Relaxed structures: amorphous Si60Y40 oxynitride with 34% N

A learned potential made each cell by melting and quenching, and DFT then relaxed it at 0 K.

A cell of the glass, with its volume free (N20O40Si23Y16), relaxed in r2SCAN+rVV10:
99
Lattice="10.9823 0 0 0 10.9823 0 0 0 10.9823" pbc="T T T"
Si 3.592 0.433 0.041
O 10.922 2.214 0.111
O 9.544 7.409 0.104
O 7.809 2.5 0.231
Y 8.535 9.545 0.216
N 1.232 8.001 0.417
O 5.934 4.497 0.515
Si 1.165 9.705 0.644
O 2.828 1.802 0.662
N 10.649 10.481 0.828
N 4.559 10.55 1.135
Si 6.145 0.059 1.334
Si 10.624 1.147 1.368
Y 9.315 5.495 1.364
Y 3.926 8.386 1.36
Si 7.861 2.36 1.835
O 0.41 5.122 1.808
O 7.114 9.973 2.124
Si 2.389 2.098 2.203
O 2.412 3.738 2.214
O 1.883 9.597 2.165
N 9.154 1.4 2.296
N 6.309 1.632 2.26
O 8.026 3.898 2.409
O 4.387 6.251 2.452
O 7.4 6.814 2.455
N 0.882 1.451 2.608
Y 0.809 7.591 2.708
Y 6.152 5.08 2.781
O 9.815 6.957 3.012
Si 1.357 4.694 3.081
O 3.556 1.564 3.185
Si 5.134 1.827 3.575
N 2.009 6.08 3.73
Si 8.376 7.237 3.705
Si 3.594 6.641 3.847
N 3.701 8.34 3.793
Y 7.753 0.094 3.973
Y 1.388 10.653 3.969
O 5.126 3.461 4.117
O 0.566 3.912 4.239
Y 10.221 2.226 4.291
N 8.366 8.732 4.504
N 5.647 0.684 4.609
O 10.096 10.882 4.593
O 8.138 5.865 4.682
O 0.32 8.664 4.693
Si 9.841 9.348 5.176
O 8.238 2.079 5.257
N 4.287 5.88 5.264
Si 3.674 9.152 5.269
O 2.878 10.531 5.386
Si 4.377 4.126 5.535
O 2.992 3.332 5.796
O 5.131 9.464 6.006
Si 5.552 0.131 6.144
Si 8.719 5.551 6.209
O 10.358 5.716 6.332
O 2.894 8.062 6.277
N 10.482 2.591 6.572
Y 1.098 4.069 6.563
Si 8.791 2.603 6.734
Si 3.665 6.646 6.744
O 7.096 10.835 6.675
Y 0.65 7.514 6.762
Y 7.234 8.682 6.844
N 9.693 9.104 6.799
N 5.182 4.004 6.95
N 8.068 4.197 7.045
O 8.068 6.739 7.064
O 4.917 0.962 7.337
O 2.32 5.915 7.308
O 4.816 7.289 7.706
Si 6.492 4.262 7.905
O 8.574 1.747 8.099
O 0.496 10.645 8.198
Y 3.896 2.661 8.35
Si 10.261 9.584 8.326
O 1.584 3.007 8.681
Y 10.743 1.555 8.755
N 10.767 7.993 8.838
Y 6.751 0.781 8.86
N 6.379 3.054 9.112
N 6.193 5.586 9.072
N 7.002 8.314 9.145
Y 8.514 6.583 9.173
Si 5.661 7.286 9.164
O 9.115 10.313 9.248
O 4.393 1.016 9.779
O 3.67 4.392 10.071
O 0.244 5.663 10.135
Si 0.141 7.285 10.333
Si 4.948 5.344 10.375
Si 7.111 3.749 10.46
O 8.364 4.816 10.474
N 4.715 7.027 10.589
Y 1.52 3.966 10.689
O 2.327 10.408 10.696
O 6.956 0.085 10.903

A cell of the glass, with its volume free (N21O39Si24Y15), relaxed in r2SCAN+rVV10:
99
Lattice="10.8107 0 0 0 10.8107 0 0 0 10.8107" pbc="T T T"
O 7.168 1.096 0.163
Y 0.361 4.594 0.349
O 2.236 8.762 0.397
N 8.697 3.566 0.545
O 7.836 6.877 0.641
Y 0.202 8.861 0.907
Si 1.434 1.185 1.159
Y 9.148 1.207 1.228
N 5.254 5.988 1.289
Y 5.896 10.416 1.3
O 0.229 0.126 1.502
O 0.945 6.661 1.49
N 0.693 2.654 1.554
Si 6.895 6.436 1.828
O 5.256 3.318 1.919
O 2.779 0.885 2.022
Si 8.757 4.043 2.168
Y 2.897 7.618 2.258
O 4.68 8.916 2.294
N 10.245 4.874 2.446
Si 4.758 4.742 2.479
O 7.73 10.616 2.617
N 7.523 5.042 2.657
O 9.634 7.609 2.68
O 3.13 4.859 2.813
Si 0.005 6.421 2.805
Si 0.099 3.299 2.992
N 6.863 7.668 3.012
O 1.364 8.995 3.012
O 5.151 0.821 3.123
N 9.242 2.669 3.139
Si 3.56 1.087 3.426
Si 5.396 8.378 3.676
Si 8.412 7.726 3.788
N 5.463 5.077 4.068
N 3.571 2.551 4.233
O 0.706 6.51 4.215
Si 7.386 10.356 4.212
Si 2.612 3.925 4.265
Si 7.23 5.237 4.348
Si 1.405 9.951 4.308
N 0.943 3.61 4.396
N 4.129 7.5 4.401
O 2.945 10.658 4.389
O 0.266 0.241 4.498
Y 5.832 2.523 4.57
O 8.534 9.149 4.633
N 5.985 9.528 4.774
N 8.351 6.445 4.91
O 7.595 0.918 5.054
Si 4.432 6.01 5.161
Y 9.731 1.675 5.27
O 7.467 3.981 5.37
O 3.103 5.048 5.404
O 1.524 8.991 5.632
Y 10.503 5.384 5.732
Y 4.082 9.587 6.247
O 5.401 6.199 6.456
Y 7.288 8.162 6.543
O 5.223 2.818 6.703
O 10.118 3.39 6.727
Si 1.256 8.393 7.116
N 0.36 6.957 7.251
O 3.612 0.61 7.44
Y 6.659 4.648 7.458
N 9.542 0.951 7.651
O 2.778 8.427 7.73
Si 4.245 2.067 7.795
O 7.757 6.54 7.796
N 5.838 9.446 7.792
O 8.755 9.265 7.883
O 0.619 9.685 8.006
Si 9.736 2.584 8.102
N 2.876 3.082 8.279
Si 9.946 10.289 8.402
N 8.229 3.108 8.699
Y 7.305 0.485 8.782
Si 0.189 6.429 8.853
O 5.318 1.886 9.053
O 0.21 2.829 9.182
Si 2.849 4.538 9.233
O 1.646 5.654 9.228
Si 5.677 8.995 9.39
Si 1.781 2.395 9.483
N 9.765 5.408 9.47
Y 8.445 7.597 9.547
Y 2.665 9.894 9.464
O 4.275 5.137 9.588
O 5.431 7.408 9.709
Si 8.444 4.379 9.845
N 6.78 4.947 9.845
O 10.707 7.728 9.811
O 9.696 10.407 10.025
O 7.074 9.36 10.192
N 1.885 0.995 10.319
Si 5.505 5.94 10.349
O 4.66 9.919 10.272
O 2.293 3.673 10.538
Y 6.134 2.943 10.792

A cell of the glass, with its volume free (N20O40Si23Y16), relaxed in r2SCAN+rVV10:
99
Lattice="10.7769 0 0 0 10.7769 0 0 0 10.7769" pbc="T T T"
O 0.893 6.248 0.512
O 6.62 9.422 0.575
O 9.068 5.092 0.705
Si 2.253 7.155 0.737
Y 10.254 0.459 0.833
O 4.728 3.912 0.884
Si 3.323 0.055 1.12
O 8.02 1.482 1.147
Si 4.827 2.331 1.34
Y 0.429 4.27 1.282
O 1.674 10.512 1.298
Y 10.051 7.618 1.455
N 3.389 1.629 1.766
O 6.039 6.007 1.842
N 3.414 6.314 1.771
Si 4.669 5.166 1.938
O 4.176 9.857 2.102
N 1.725 8.05 2.23
Y 5.88 8.325 2.31
O 0.04 1.968 2.447
N 10.306 9.635 2.444
O 8.171 7.706 2.533
Si 1.184 9.628 2.645
Si 7.581 1.956 2.687
N 5.927 2.247 2.69
Y 7.981 5.508 2.794
O 8.651 3.278 2.912
O 1.828 4.006 2.892
O 10.199 5.692 3.132
Si 2.841 7.181 3.197
N 4.445 4.378 3.559
Si 9.721 2.166 3.687
N 8.45 1.004 3.802
Y 1.994 1.941 3.803
O 4.106 7.951 3.906
Si 2.825 4.634 4.049
Y 8.695 9.461 4.028
N 1.794 10.351 4.065
Si 5.302 2.944 4.198
N 6.37 9.406 4.258
N 2.346 6.183 4.455
O 6.83 5.948 4.62
Y 4.228 10.184 4.636
N 10.613 2.626 5.013
N 6.74 3.257 5.022
Y 0.285 5 5.004
N 4.294 1.866 5.158
O 2.277 3.765 5.307
O 0.251 8.501 5.609
Si 6.896 4.765 5.712
Si 1.302 9.874 5.651
Y 4.508 6.662 5.79
Si 6.669 9.268 5.955
Y 7.313 1.31 6.105
N 8.231 9.874 6.204
O 2.708 9.414 6.358
O 8.358 4.865 6.532
N 0.581 0.299 6.613
Si 10.689 1.902 6.603
O 5.664 10.447 6.614
N 6.171 7.849 6.703
O 5.688 5.023 6.783
Si 4.211 2.078 6.921
O 0.689 6.123 6.911
Si 0.069 7.615 7.021
O 9.153 1.611 7.17
O 9.248 7.223 7.266
O 3.689 3.456 7.627
O 3.302 6.79 7.595
O 3.513 0.847 7.745
O 5.742 2.074 7.676
N 0.612 2.959 7.74
Si 8.621 5.836 7.815
Y 9.442 10.275 7.94
Y 2.068 4.731 8.189
O 0.379 8.68 8.192
Si 6.508 7.664 8.299
O 7.211 6.187 8.628
Y 2.071 10.123 8.593
Y 5.503 4.159 8.83
Y 5.307 0.099 8.9
O 9.487 5.048 8.921
O 7.528 8.789 8.906
Si 3.728 7.056 9.16
O 5.176 7.873 9.216
Si 0.559 2.51 9.349
N 7.671 0.454 9.523
O 0.569 0.863 9.616
O 3.941 5.492 9.601
N 7.418 3.398 9.914
O 1.585 3.525 10.125
N 2.65 7.928 10.091
Si 8.872 4.155 10.166
Si 7.757 9.677 10.292
O 3.589 10.654 10.283
O 9.997 2.9 10.376
Si 7.281 1.816 10.451
O 9.319 9.369 10.65
O 5.623 1.677 10.772

A cell of the glass, with its volume free (N21O39Si24Y15), relaxed in r2SCAN+rVV10:
99
Lattice="10.8142 0 0 0 10.8142 0 0 0 10.8142" pbc="T T T"
N 0.514 0.085 0.315
N 1.906 8.542 0.336
N 5.439 7.693 0.482
O 4.504 10.574 0.72
N 7.072 10.216 0.841
O 8.543 5.894 0.931
Si 6.873 8.532 0.878
O 2.639 1.829 1.001
Si 2.951 3.441 1.067
O 0.657 6.146 1.134
Si 0.894 9.592 1.329
O 9.133 2.12 1.394
Si 5.744 2.757 1.437
O 10.28 8.781 1.544
Y 6.026 5.656 1.699
Si 5.741 -0.001 1.817
O 7.025 3.726 1.765
Y 0.512 1.805 1.923
N 4.44 3.782 1.857
Y 3.637 8.59 1.962
N 1.774 3.854 2.268
O 7.391 7.8 2.271
Si 1.539 5.503 2.387
N 5.926 1.49 2.545
N 2.878 6.482 2.543
Y 9.511 7.136 2.606
N 1.932 10.049 2.611
O 5.384 9.677 2.951
Y 8.002 2.468 3.416
O 5.303 6.898 3.513
O 0.272 5.701 3.571
N 10.337 0.168 3.683
Y 3.556 3.094 3.944
Si 3.779 6.52 3.982
Si 1.182 10.661 4.003
O 9.037 8.456 4.287
Y 6.614 8.608 4.31
O 7.639 4.456 4.368
N 10.115 3.052 4.451
N 1.823 1.421 4.582
O 3.235 7.974 4.63
Si 10.687 4.621 4.779
Si 9.903 9.781 4.798
N 3.664 5.185 4.947
N 0.874 9.346 5.228
O 7.143 1.864 5.531
Si 0.589 2.393 5.452
N 1.272 4.112 5.619
O 9.61 5.585 5.696
Si 8.044 4.922 5.822
Si 2.182 8.38 5.811
O 4.404 2.57 5.966
N 4.985 0.117 6.126
N 8.976 10.355 6.086
Si 2.534 5.133 6.159
Si 5.723 1.608 6.315
O 6.936 5.945 6.389
N 5.686 8.313 6.397
Y 2.826 0.87 6.65
N 1.92 6.861 6.726
O 3.052 9.355 6.835
N 0.33 1.841 7.033
O 8.328 7.867 7.101
Si 4.777 9.565 7.062
Y 8.803 1.51 7.163
O 8.248 3.937 7.193
Si 6.738 7.341 7.201
Si 8.804 9.417 7.436
Y 10.491 6.943 7.748
N 3.021 4.771 7.766
O 6.115 1.95 7.918
O 10.484 4.719 8.288
Si 2.718 6.355 8.271
O 10.165 9.093 8.289
O 7.807 10.193 8.433
Si 8.929 4.487 8.602
O 2.991 1.706 8.696
O 6.37 7.242 8.742
O 4.732 9.954 8.658
Y 1.292 3.249 8.765
Y 4.652 3.487 9.006
O 8.498 6.017 8.964
O 3.868 7.199 8.983
O 1.485 6.463 9.331
Y 6.221 0.377 9.614
O 8.863 1.247 9.643
Si 5.237 6.88 9.825
O 8.462 3.652 9.872
O 10.283 7.308 10.122
O 5.415 5.297 10.171
Y 2.722 0.207 10.369
O 2.866 3.981 10.355
Si 8.783 6.715 10.421
Y 9.389 10.04 10.413
O 0.078 2.855 10.53
O 8.015 8.137 10.529
Si 9.325 2.464 10.637
O 5.625 2.296 10.665
Si 1.024 7.192 10.741

A cell of the glass, with its volume free (N20O40Si23Y16), relaxed in r2SCAN+rVV10:
99
Lattice="11.0084 0 0 0 11.0084 0 0 0 11.0084" pbc="T T T"
N 4.5 6.386 0.354
N 7.665 7.819 0.525
O 4.514 1.046 0.746
O 9.994 5.498 0.653
N 9.133 0.916 0.813
Si 5.061 4.813 0.79
Si 4.231 10.453 0.78
O 1.632 4.694 0.929
Si 0.047 4.294 1.019
Y 3.034 2.671 1.052
N 6.668 5.2 1.134
N 1.319 7.832 1.082
O 2.735 10.192 1.429
O 5.337 9.673 1.631
Y 9.509 7.439 1.777
N 8.297 3.342 1.869
Y 5.899 7.475 1.891
O 1.215 1.422 1.966
Si 8.365 1.672 2.097
O 4.141 4.316 2.089
Si 2.073 8.891 2.198
O 10.788 3.703 2.488
Y 2.626 5.95 2.548
O 6.95 1.072 2.614
Si 7.46 4.652 2.579
O 8.098 6.225 3.094
N 3.245 8.129 3.11
O 3.221 2.224 3.222
O 9.065 9.227 3.232
O 0.803 9.26 3.194
N 9.371 1.31 3.492
Si 1.784 1.562 3.532
Y 5.669 10.857 3.727
Si 10.318 2.782 3.771
O 6.598 4.06 3.811
O 4.564 6.121 3.986
O 5.812 8.418 3.999
Si 9.12 10.676 4.124
O 1.749 5.039 4.239
O 2.045 0.142 4.334
Si 4.318 7.693 4.315
Y 4.491 3.657 4.369
N 0.793 2.512 4.562
Si 0.92 10.014 4.63
O 9.268 3.651 4.652
Y 7.843 8.08 4.769
O 5.379 1.656 4.861
Y 7.429 2.169 4.975
N 7.658 10.561 5.032
O 10.486 10.567 5.044
Si 1.442 3.93 5.425
O 1.389 9.03 5.835
N 4.04 8.139 5.926
N 2.94 3.595 6.141
O 6.918 3.847 6.545
O 0.304 4.389 6.526
Y 9.008 4.699 6.477
O 7.76 6.63 6.484
O 9.181 8.679 6.506
Si 2.64 8.744 6.781
O 8.382 1.596 6.944
Si 4.32 7.091 7.283
N 4.707 5.466 7.392
Y 8.046 10.414 7.378
Si 8.81 7.445 7.512
Si 3.438 4.13 7.63
Si 5.989 4.359 7.735
O 2.634 7.306 7.674
O 9.878 6.285 7.812
N 3.088 9.99 7.863
O 4.851 3.158 8.078
O 5.863 10.696 8.124
Si 8.817 2.035 8.436
O 9.378 3.566 8.473
N 5.054 7.979 8.521
Si 4.718 9.638 8.577
Y 0.288 4.835 8.737
N 8.104 8.181 8.831
N 2.453 4.534 8.909
O 6.895 4.843 9.01
N 9.661 0.7 9.117
Si 2.526 10.536 9.413
Y 5.259 1.613 9.654
N 7.491 1.979 9.66
O 0.72 7.016 9.655
O 2.229 1.066 9.846
Y 6.419 6.793 9.823
Y 2.844 6.447 9.881
O 1.211 9.702 9.985
N 4.073 10.11 10.117
O 7.666 10.251 10.284
Si 8.428 0.677 10.351
Si 8.39 8.776 10.37
Si 0.59 8.287 10.63
O 10.816 3.237 10.785
O 4.803 3.523 10.812
Y 8.274 3.966 10.757
O 10.015 8.787 10.873
Y 0.202 0.997 10.965

A cell of the glass, with its volume free (N20O40Si23Y16), relaxed in r2SCAN+rVV10:
99
Lattice="11.0233 0 0 0 11.0233 0 0 0 11.0233" pbc="T T T"
O 1.17 6.884 0.006
O 9.248 5.371 0.223
N 6.203 11.002 0.313
O 6.714 4.788 0.592
O 0.901 9.221 0.589
Y 7.548 9.254 0.552
Si 10.915 10.556 0.592
N 8.568 2.802 0.793
O 5.918 7.272 0.788
N 2.158 3.985 1.011
O 9.437 10.039 0.954
Si 3.633 3.161 1.241
Si 8.237 4.448 1.204
O 2.967 1.59 1.424
N 0.375 0.813 1.559
O 5.273 2.854 1.652
Y 4.437 10.816 1.793
O 3.74 8.36 1.997
Y 1.657 7.446 2.132
Si 5.201 7.703 2.2
O 10.991 4.366 2.261
Si 1.73 1.082 2.535
O 10.418 7.062 2.458
O 6.225 9.073 2.514
Y 9.837 2.154 2.702
Si 1.674 3.998 2.689
N 8.491 4.923 2.794
O 3.544 3.53 2.986
Si 10.081 5.536 3.014
O 2.437 10.737 3.068
Si 5.008 2.724 3.324
O 1.988 5.51 3.316
N 1.19 2.455 3.477
N 5.04 1.081 3.55
N 5.545 6.948 3.653
O 5.942 3.686 4.193
Si 6.302 8.428 4.159
O 1.454 8.076 4.256
Y 10.202 8.164 4.426
Y 7.08 5.423 4.533
N 8.735 1.48 4.587
N 10.502 5.733 4.63
N 7.848 8.092 4.747
O 10.386 10.247 4.76
Y 3.035 9.462 4.928
O 5.366 9.529 4.916
Y 6.43 0.716 5.172
Y 1.965 6.144 5.448
Si 9.325 0.188 5.52
O 2.147 0.262 5.776
Y 0.823 2.136 5.769
Si 10.065 5.183 6.126
O 2.242 4.007 6.178
O 8.451 5.068 6.34
O 3.328 7.597 6.333
Si 7.826 8.681 6.39
N 8.069 10.375 6.405
O 10.555 3.721 6.629
O 4.433 1.054 6.732
O 6.58 2.389 6.659
O 10.161 0.919 6.816
O 0.094 6.368 6.915
O 9.313 8.135 7.023
O 6.624 7.915 7.127
Si 2.886 0.651 7.163
Y 8.619 2.746 7.246
Si 5.354 2.092 7.692
Si 2.675 3.505 7.672
N 2.047 1.917 7.888
N 4.412 3.493 7.988
Si 10.374 7.369 8.02
Y 4.752 7.555 8.025
O 2.841 10.326 8.034
Y 9.571 10.506 8.539
O 9.837 6.133 8.936
N 5.89 1.192 8.976
N 2.314 4.486 9.034
N 0.014 8.531 8.98
N 5.055 9.424 9.242
O 8.813 1.44 9.281
N 8.298 3.894 9.255
Si 3.984 4.363 9.446
Si 3.467 9.865 9.487
O 7.663 9.887 9.45
Si 6.165 10.665 9.601
Si 8.6 5.47 9.705
N 4.821 5.783 9.736
O 2.666 8.448 9.71
O 7.403 6.583 9.853
O 0.09 0.08 10.076
Si 9.213 2.732 10.178
O 10.824 2.929 10.175
Si 1.119 8.292 10.221
Y 1.665 1.629 10.31
O 4.187 3.179 10.627
Y 0.711 4.869 10.588
O 3.122 10.941 10.622
Si 6.104 6.042 10.725
Y 6.423 2.212 10.891
